Relaxed surfaces of EuAgP (P63/mmc)

Miller indices refer to the conventional cell with roughly a = 4.4 Å, c = 8.1 Å. A slab's termination, or an adsorbate's site, needn't be the most stable one. Unless it was free, the lattice is the bulk crystal's, which may come from another functional.

A (0001) slab (4 Ag, 4 Eu and 4 P atoms, net moment 27.9 μB), relaxed in RPBE:
12
Lattice="4.4383 0 0 0 7.6873 0 0 0 23.6365" pbc="T T F"
Eu 0 7.478 8.149
Ag 0 2.693 9.475
P 2.219 1.245 9.562
Ag 2.219 6.356 10.029
P 0 5.154 10.062
Eu 2.219 3.705 11.681
Eu 0 0.139 11.956
Ag 0 5.175 13.608
P 2.219 6.377 13.575
P 0 2.599 14.074
Ag 2.219 1.151 14.161
Eu 2.219 4.053 15.487

A (0001) slab with C added as an adsorbate (8 Ag, 1 C, 8 Eu and 8 P atoms, net moment 55.8 μB), relaxed in RPBE with the first 14 atoms held:
25
Lattice="4.4383 7.6873 0 -4.4383 7.6873 0 0 0 23.6365" pbc="T T F"
Eu 0 7.478 6.899
Eu 0 15.165 6.899
Ag 0 2.693 8.225
Ag 0 10.38 8.225
P -2.219 8.932 8.312
P 2.219 8.932 8.312
P 0 5.154 8.812
Ag -2.219 6.356 8.779
Ag 2.219 6.356 8.779
P 0 12.841 8.812
Eu -2.219 11.392 10.431
Eu 2.219 11.392 10.431
Eu 0 0.139 10.706
Eu 0 7.826 10.706
P -2.232 6.362 12.255
P 2.232 6.362 12.255
Ag 0 12.837 12.338
P 0 10.229 12.634
Ag 0 5.477 12.806
P 0 2.399 12.869
Ag -2.172 8.824 12.882
Ag 2.172 8.824 12.882
C 0 3.601 14.148
Eu -2.078 11.742 14.381
Eu 2.078 11.742 14.381

A (0001) slab (8 Ag, 8 Eu and 8 P atoms, net moment 55.8 μB), relaxed in RPBE with the first 14 atoms held:
24
Lattice="4.4383 7.6873 0 -4.4383 7.6873 0 0 0 23.6365" pbc="T T F"
Eu 0 7.478 6.899
Eu 0 15.165 6.899
Ag 0 2.693 8.225
Ag 0 10.38 8.225
P -2.219 8.932 8.312
P 2.219 8.932 8.312
P 0 5.154 8.812
Ag -2.219 6.356 8.779
Ag 2.219 6.356 8.779
P 0 12.841 8.812
Eu -2.219 11.392 10.431
Eu 2.219 11.392 10.431
Eu 0 0.139 10.706
Eu 0 7.826 10.706
P -2.219 6.373 12.31
P 2.219 6.373 12.31
Ag 0 5.171 12.371
Ag 0 12.858 12.361
P 0 2.596 12.849
P 0 10.281 12.836
Ag -2.221 8.83 12.918
Ag 2.221 8.83 12.918
Eu -2.225 4.048 14.237
Eu 2.225 4.048 14.237
